Relaxed structures: Pm-3m PrMg(100) on Pm-3n W(100)

8 cells of PrMg(100) on 5 of W(100), with [01-1] along [012]; the film is strained by +1.9% and +1.9% in the plane and −3.4% along its normal. The learned potential PET-MAD placed the film on the substrate, for up to three pairs of terminations. DFT then relaxed up to 6 Å on each side of the interface, with the rest of the substrate held and the rest of the film rigid, and the same atoms of each slab alone.

The interface (24 Mg, 24 Pr and 100 W atoms), relaxed in r2SCAN+rVV10:
148
Lattice="5.037 10.0741 0 -10.0741 5.037 0 0 0 35.84" pbc="T T F"
W -0.005 2.516 6.83
W -5.042 7.553 6.83
W -0.005 7.553 6.83
W -5.042 12.59 6.83
W -0.005 12.59 6.83
W -10.072 5.037 7.793
W -5.035 5.037 7.793
W 0.002 5.037 7.793
W -5.035 10.074 7.793
W 0.002 10.074 7.793
W -7.552 3.786 8.033
W -2.515 3.786 8.033
W -7.553 6.285 8.033
W -2.516 6.285 8.033
W 2.521 6.285 8.033
W -7.552 8.823 8.033
W -2.515 8.823 8.033
W 2.522 8.823 8.033
W -2.516 11.322 8.033
W 2.521 11.322 8.033
W 0 2.517 9.209
W -5.037 7.554 9.209
W 0 7.554 9.209
W -5.037 12.591 9.209
W 0 12.591 9.209
W -2.518 2.519 10.48
W -8.822 5.037 10.459
W -6.284 5.035 10.459
W -3.785 5.037 10.459
W -1.247 5.035 10.459
W 1.252 5.037 10.459
W -7.555 7.556 10.48
W -2.518 7.556 10.48
W 2.519 7.556 10.48
W -6.284 10.072 10.459
W -3.785 10.074 10.459
W -1.247 10.072 10.459
W 1.252 10.074 10.459
W 3.79 10.072 10.459
W -2.518 12.593 10.48
W -5.036 2.517 11.745
W 0.001 2.517 11.745
W -5.036 7.554 11.745
W 0.001 7.554 11.745
W -5.036 12.591 11.745
W 0 0 12.985
W -2.519 1.259 12.985
W -7.556 3.778 12.985
W -2.519 3.778 12.985
W -5.037 5.037 12.985
W 0 5.037 12.985
W -7.556 6.296 12.985
W -2.518 6.296 12.985
W 2.518 6.296 12.985
W -7.556 8.815 12.985
W -2.518 8.815 12.985
W 2.518 8.815 12.985
W -5.037 10.074 12.985
W 0 10.074 12.985
W -2.518 11.333 12.985
W -5.034 2.518 14.315
W -0.003 2.514 14.315
W 0.001 7.549 14.297
W -5.039 7.564 14.3
W -5.036 12.595 14.325
W -2.524 2.527 15.469
W -8.827 5.04 15.481
W -6.284 5.041 15.456
W -3.782 5.045 15.483
W -1.256 5.019 15.501
W 1.247 5.028 15.479
W 2.525 7.547 15.47
W -7.562 7.562 15.47
W -2.521 7.553 15.472
W -6.285 10.085 15.487
W -3.783 10.093 15.499
W -1.253 10.066 15.481
W 1.248 10.07 15.464
W 3.788 10.066 15.486
W -2.514 12.582 15.457
W -5.034 2.516 16.916
W -0.018 2.477 16.911
W -0.016 7.516 16.86
W -5.032 7.605 16.871
W -5.021 12.63 16.944
W -7.495 3.833 17.791
W -7.556 6.324 17.846
W 2.492 8.792 17.849
W 2.479 11.275 17.819
W -2.529 3.733 17.927
W -2.541 6.28 17.876
W 2.436 6.293 17.859
W -7.49 8.816 17.86
W -2.511 8.804 17.855
W -2.499 11.363 17.902
W -5.074 5.083 18.006
W 0.019 10.027 18.026
W -0.013 4.93 18.069
W -5.024 10.19 18.092
W -5.036 15.095 18.151
Mg -0.28 7.269 19.584
Mg -4.812 7.847 19.626
Mg 0.654 2.52 19.666
Mg -5.847 12.566 19.72
Pr -0.07 12.576 20.229
Mg -3.174 13.013 20.22
Mg -2.041 2.042 20.343
Mg -3.56 5.132 20.286
Mg -1.622 9.944 20.274
Pr 2.463 5.008 20.877
Pr -6.815 5.867 20.99
Pr 1.651 9.161 21.055
Pr -0.945 4.513 21.663
Pr 4.996 10.056 21.728
Pr -4.177 10.647 21.768
Pr -2.505 7.511 21.987
Mg -4.051 4.835 23.243
Mg -5.511 8.296 23.209
Mg -2.447 13.544 23.243
Mg -2.665 1.483 23.287
Mg 0.394 6.674 23.343
Mg 3.61 7.481 23.339
Mg -8.763 7.623 23.32
Mg -1.076 10.239 23.256
Pr -1.295 3.762 25.352
Pr 2.483 5.021 25.352
Pr -6.332 6.28 25.352
Pr -2.554 7.54 25.352
Pr 1.224 8.799 25.352
Pr 5.002 10.058 25.352
Pr -3.813 11.317 25.352
Pr -0.035 12.576 25.352
Mg 1.228 2.502 27.278
Mg -3.809 5.02 27.278
Mg -0.031 6.279 27.278
Mg 3.747 7.539 27.278
Mg -5.068 8.798 27.278
Mg -1.291 10.057 27.278
Mg 2.487 11.316 27.278
Mg -2.55 13.835 27.278
Pr -1.293 3.757 29.096
Pr 2.485 5.016 29.096
Pr -6.33 6.275 29.096
Pr -2.552 7.535 29.096
Pr 1.226 8.794 29.096
Pr 5.004 10.053 29.096
Pr -3.811 11.312 29.096
Pr -0.033 12.572 29.096

The strained slab of Pm-3m PrMg(100) alone (24 Mg and 24 Pr atoms), relaxed in r2SCAN+rVV10:
48
Lattice="5.037 10.0741 0 -10.0741 5.037 0 0 0 23.04" pbc="T T F"
Mg -7.503 3.753 6.808
Mg -3.808 4.981 6.807
Mg 0.054 6.273 6.808
Mg 3.747 7.499 6.808
Mg -8.781 7.617 6.808
Mg -5.11 8.847 6.807
Mg -1.224 10.138 6.807
Mg 2.445 11.365 6.807
Pr -0.007 0.006 8.735
Pr -2.525 7.562 8.734
Pr -5.043 2.524 8.81
Pr -1.261 3.78 8.77
Pr 2.512 5.042 8.81
Pr -6.299 6.298 8.773
Pr 1.257 8.817 8.773
Pr -3.78 11.335 8.771
Mg -2.51 1.257 10.672
Mg 1.248 2.507 10.672
Mg -7.577 3.789 10.671
Mg -3.773 5.056 10.671
Mg -0.021 6.308 10.671
Mg 3.782 7.573 10.671
Mg -5.029 8.812 10.671
Mg -1.27 10.063 10.672
Pr -0.005 0.004 12.582
Pr -5.042 2.523 12.582
Pr -1.265 3.782 12.582
Pr 2.513 5.042 12.582
Pr -6.302 6.301 12.582
Pr -2.524 7.56 12.582
Pr 1.254 8.819 12.582
Pr -3.783 11.338 12.582
Mg -2.52 1.263 14.508
Mg 1.258 2.522 14.508
Mg -7.557 3.782 14.508
Mg -3.779 5.041 14.508
Mg -0.001 6.3 14.508
Mg 3.777 7.559 14.508
Mg -5.038 8.819 14.508
Mg -1.26 10.078 14.508
Pr -1.263 3.777 16.325
Pr 2.515 5.037 16.325
Pr -6.3 6.296 16.325
Pr -2.522 7.555 16.325
Pr 1.256 8.815 16.325
Pr 5.034 10.074 16.325
Pr -3.781 11.333 16.325
Pr -0.003 12.592 16.325

The interface (24 Mg, 24 Pr and 100 W atoms), relaxed in r2SCAN+rVV10:
148
Lattice="5.037 10.0741 0 -10.0741 5.037 0 0 0 38.4" pbc="T T F"
W -0.005 2.516 7.441
W -5.042 7.553 7.441
W -0.005 7.553 7.441
W -5.042 12.59 7.441
W -0.005 12.59 7.441
W -10.072 5.037 8.404
W -5.035 5.037 8.404
W 0.002 5.037 8.404
W -5.035 10.074 8.404
W 0.002 10.074 8.404
W -7.552 3.786 8.645
W -2.515 3.786 8.645
W -7.553 6.285 8.644
W -2.516 6.285 8.644
W 2.521 6.285 8.644
W -7.552 8.823 8.645
W -2.515 8.823 8.645
W 2.522 8.823 8.645
W -2.516 11.322 8.644
W 2.521 11.322 8.644
W 0 2.517 9.82
W -5.037 7.554 9.82
W 0 7.554 9.82
W -5.037 12.591 9.82
W 0 12.591 9.82
W -2.518 2.519 11.092
W -8.822 5.037 11.07
W -6.284 5.035 11.07
W -3.785 5.037 11.07
W -1.247 5.035 11.07
W 1.252 5.037 11.07
W -7.555 7.556 11.092
W -2.518 7.556 11.092
W 2.519 7.556 11.092
W -6.284 10.072 11.07
W -3.785 10.074 11.07
W -1.247 10.072 11.07
W 1.252 10.074 11.07
W 3.79 10.072 11.07
W -2.518 12.593 11.092
W -5.036 2.517 12.357
W 0.001 2.517 12.357
W -5.036 7.554 12.357
W 0.001 7.554 12.357
W -5.036 12.591 12.357
W 0 0 13.596
W -2.519 1.259 13.596
W -7.556 3.778 13.596
W -2.519 3.778 13.596
W -5.037 5.037 13.596
W 0 5.037 13.596
W -7.556 6.296 13.596
W -2.518 6.296 13.596
W 2.518 6.296 13.596
W -7.556 8.815 13.596
W -2.518 8.815 13.596
W 2.518 8.815 13.596
W -5.037 10.074 13.596
W 0 10.074 13.596
W -2.518 11.333 13.596
W -0.005 2.52 14.93
W -5.037 7.555 14.946
W 0.005 7.554 14.93
W -5.035 12.598 14.929
W -0.001 12.588 14.929
W -2.526 2.523 16.08
W -8.828 5.045 16.083
W -6.294 5.03 16.091
W -3.795 5.032 16.091
W -1.253 5.034 16.086
W 1.253 5.04 16.086
W -7.554 7.552 16.081
W -2.52 7.558 16.081
W 2.526 7.551 16.08
W -6.279 10.079 16.09
W -3.779 10.081 16.09
W -1.245 10.066 16.083
W 1.257 10.071 16.083
W 3.781 10.077 16.083
W -2.518 12.592 16.098
W -0.026 2.538 17.538
W 0.026 7.537 17.537
W -5.032 12.604 17.519
W -0.004 12.58 17.519
W -5.037 7.555 17.64
W -2.475 6.293 18.403
W -7.598 8.815 18.403
W -7.545 3.78 18.486
W -2.545 3.755 18.487
W -7.566 6.301 18.459
W 2.546 6.316 18.486
W -2.507 8.807 18.459
W 2.536 8.827 18.467
W -2.529 11.329 18.486
W 2.501 11.319 18.469
W 0.026 0.051 18.614
W -5.018 5.019 18.628
W -0.025 10.023 18.615
W -5.055 10.092 18.627
W 0.001 5.035 18.696
Pr -0.421 2.485 20.733
Pr 0.421 7.586 20.729
Pr 0.089 12.236 20.701
Pr -5.127 12.949 20.699
Pr -2.827 5.866 21.244
Pr -7.241 9.243 21.244
Pr -6.78 5.244 21.302
Pr -3.289 9.865 21.301
Mg 2.516 10.075 22.876
Mg 0.006 5.036 23.165
Mg -2.513 12.59 23.297
Mg -3.837 3.739 23.385
Mg -8.885 6.386 23.416
Mg -5.035 7.557 23.377
Mg -1.167 8.745 23.412
Mg -6.22 11.37 23.386
Pr -1.325 2.532 25.102
Pr -6.267 5.031 25.148
Pr -2.483 6.302 25.145
Pr 1.338 7.545 25.102
Pr -7.576 8.815 25.15
Pr -3.792 10.082 25.15
Pr 0.024 11.273 25.113
Pr -5.048 13.919 25.108
Mg -3.771 3.78 26.988
Mg 0.007 5.039 26.988
Mg -8.808 6.298 26.988
Mg -5.03 7.558 26.988
Mg -1.252 8.817 26.988
Mg 2.525 10.076 26.988
Mg -6.29 11.335 26.988
Mg -2.512 12.595 26.988
Pr -1.251 2.521 28.951
Pr -6.288 5.04 28.951
Pr -2.51 6.299 28.951
Pr 1.268 7.558 28.951
Pr -7.547 8.817 28.951
Pr -3.769 10.077 28.951
Pr 0.008 11.336 28.951
Pr -5.029 13.854 28.951
Mg -3.765 3.776 30.919
Mg 0.013 5.035 30.919
Mg -8.802 6.295 30.919
Mg -5.024 7.554 30.919
Mg -1.246 8.813 30.919
Mg 2.531 10.073 30.919
Mg -6.284 11.332 30.919
Mg -2.506 12.591 30.919

The strained slab of Pm-3m PrMg(100) alone (24 Mg and 24 Pr atoms), relaxed in r2SCAN+rVV10:
48
Lattice="5.037 10.0741 0 -10.0741 5.037 0 0 0 23.04" pbc="T T F"
Pr -1.248 2.526 6.824
Pr -6.285 5.044 6.824
Pr -2.507 6.303 6.824
Pr 1.27 7.563 6.824
Pr -7.545 8.822 6.824
Pr -3.767 10.081 6.824
Pr 0.011 11.34 6.824
Pr -5.026 13.859 6.824
Mg -3.767 3.785 8.617
Mg 0.011 5.044 8.617
Mg -8.804 6.303 8.617
Mg -5.026 7.563 8.617
Mg -1.248 8.822 8.617
Mg 2.53 10.081 8.617
Mg -6.285 11.34 8.617
Mg -2.507 12.6 8.617
Pr -1.248 2.526 10.49
Pr -6.285 5.045 10.49
Pr -2.507 6.304 10.49
Pr 1.27 7.563 10.49
Pr -7.544 8.822 10.49
Pr -3.767 10.082 10.49
Pr 0.011 11.341 10.49
Pr -5.026 13.859 10.49
Mg -3.767 3.786 12.402
Mg 0.011 5.045 12.402
Mg -8.803 6.304 12.402
Mg -5.026 7.563 12.402
Mg -1.248 8.823 12.402
Mg 2.53 10.082 12.402
Mg -6.285 11.341 12.402
Mg -2.507 12.6 12.402
Pr -1.246 2.527 14.365
Pr -6.283 5.045 14.365
Pr -2.506 6.304 14.365
Pr 1.272 7.564 14.365
Pr -7.543 8.823 14.365
Pr -3.765 10.082 14.365
Pr 0.013 11.342 14.365
Pr -5.024 13.86 14.365
Mg -3.761 3.782 16.333
Mg 0.017 5.041 16.333
Mg -8.797 6.301 16.333
Mg -5.02 7.56 16.333
Mg -1.242 8.819 16.333
Mg 2.536 10.078 16.333
Mg -6.279 11.338 16.333
Mg -2.501 12.597 16.333

The interface (24 Mg, 24 Pr and 100 W atoms), relaxed in r2SCAN+rVV10:
148
Lattice="5.037 10.0741 0 -10.0741 5.037 0 0 0 35.84" pbc="T T F"
W -2.518 2.518 6.67
W -7.554 7.556 6.67
W -2.518 7.556 6.67
W 2.52 7.556 6.67
W -2.518 12.592 6.67
W -8.803 5.031 6.794
W -6.287 5.04 6.791
W -3.766 5.031 6.794
W -1.25 5.04 6.791
W 1.271 5.031 6.794
W -6.287 10.077 6.791
W -3.766 10.068 6.794
W -1.25 10.077 6.791
W 1.271 10.068 6.794
W 3.787 10.077 6.791
W 0 2.517 7.654
W -5.037 7.554 7.654
W 0 7.554 7.654
W -5.037 12.591 7.654
W 0 12.591 7.654
W -2.519 1.267 9.123
W -2.516 3.767 9.122
W -10.072 5.037 9.128
W -5.035 5.037 9.128
W 0.002 5.037 9.128
W -7.556 6.304 9.123
W -2.519 6.304 9.123
W 2.518 6.304 9.123
W -7.553 8.803 9.122
W -2.516 8.803 9.122
W 2.521 8.803 9.122
W -5.035 10.074 9.128
W 0.002 10.074 9.128
W -2.519 11.341 9.123
W -2.516 13.841 9.122
W -5.036 2.519 10.295
W 0.001 2.518 10.295
W -5.036 7.555 10.295
W 0.001 7.556 10.295
W -5.036 12.592 10.295
W -2.518 2.518 11.598
W -8.815 5.037 11.598
W -6.296 5.037 11.598
W -3.778 5.037 11.598
W -1.259 5.037 11.598
W 1.259 5.037 11.598
W -7.556 7.556 11.598
W -2.519 7.556 11.598
W 2.518 7.556 11.598
W -6.296 10.074 11.598
W -3.778 10.074 11.598
W -1.259 10.074 11.598
W 1.259 10.074 11.598
W 3.778 10.074 11.598
W -2.518 12.593 11.598
W -5.039 2.52 12.832
W -5.036 7.56 12.831
W -0.003 7.551 12.826
W -5.045 12.59 12.837
W 0.008 2.515 12.85
W -2.517 1.26 14.119
W -2.513 3.765 14.098
W -5.049 5.044 14.085
W -0.002 5.03 14.109
W -7.571 6.31 14.13
W -2.516 6.309 14.116
W 2.519 6.298 14.144
W -7.553 8.81 14.14
W -2.522 8.804 14.11
W 2.528 8.794 14.134
W -5.043 10.076 14.105
W 0.012 10.062 14.086
W -2.525 11.348 14.106
W -2.52 13.849 14.131
W -5.035 15.106 14.119
W -0.01 2.531 15.402
W -0.014 7.546 15.355
W -5.017 7.564 15.368
W -5.035 12.578 15.384
W 0.007 12.581 15.352
W -3.768 5.012 16.439
W -3.782 10.039 16.548
W -1.266 10.054 16.455
W 3.784 10.068 16.532
W -8.814 5.046 16.581
W -6.275 5.014 16.585
W -1.232 5.085 16.579
W 1.279 5.065 16.592
W -6.305 10.066 16.624
W 1.231 10.086 16.598
W -2.524 2.546 16.728
W -7.592 7.549 16.714
W -2.472 12.545 16.726
W -2.541 7.552 16.802
W 2.542 7.576 16.765
W -5.181 7.202 17.788
W 0.048 7.758 17.765
W 0.076 12.521 17.822
W -4.816 12.598 17.812
W -0.208 2.68 17.852
Pr -3.18 4.941 19.35
Pr -1.391 10.205 19.439
Pr 2.608 10.786 19.417
Pr -7.295 4.071 19.487
Pr -4.85 9.345 19.613
Pr 0.377 5.657 19.71
Pr -8.104 7.669 19.739
Pr 3.436 7.283 19.845
Mg -4.762 2.476 21.166
Mg -1.012 3.23 21.326
Mg -5.657 6.386 21.415
Mg -2.255 7.512 21.381
Mg 1.054 8.651 21.529
Mg -3.693 11.651 21.535
Mg -4.856 15.019 21.486
Mg -7.268 9.951 21.932
Pr -7.207 3.812 23.346
Pr -3.433 4.86 23.328
Pr 0.105 6.093 23.373
Pr -8.577 7.373 23.409
Pr -4.682 8.793 23.426
Pr -1.138 10.14 23.383
Pr 2.618 11.185 23.377
Pr -6.167 12.637 23.432
Mg -4.821 2.447 25.29
Mg -1.043 3.706 25.29
Mg -9.858 4.965 25.29
Mg -6.08 6.224 25.29
Mg -2.302 7.484 25.29
Mg 1.475 8.743 25.29
Mg -7.339 10.002 25.29
Mg -3.562 11.261 25.29
Pr -2.301 1.188 27.253
Pr -7.338 3.706 27.253
Pr -3.56 4.965 27.253
Pr 0.218 6.225 27.253
Pr -8.597 7.484 27.253
Pr -4.819 8.743 27.253
Pr -1.042 10.002 27.253
Pr -6.079 12.521 27.253
Mg -4.815 2.443 29.221
Mg -1.037 3.702 29.221
Mg -9.852 4.961 29.221
Mg -6.074 6.221 29.221
Mg -2.296 7.48 29.221
Mg 1.481 8.739 29.221
Mg -7.333 9.998 29.221
Mg -3.556 11.258 29.221
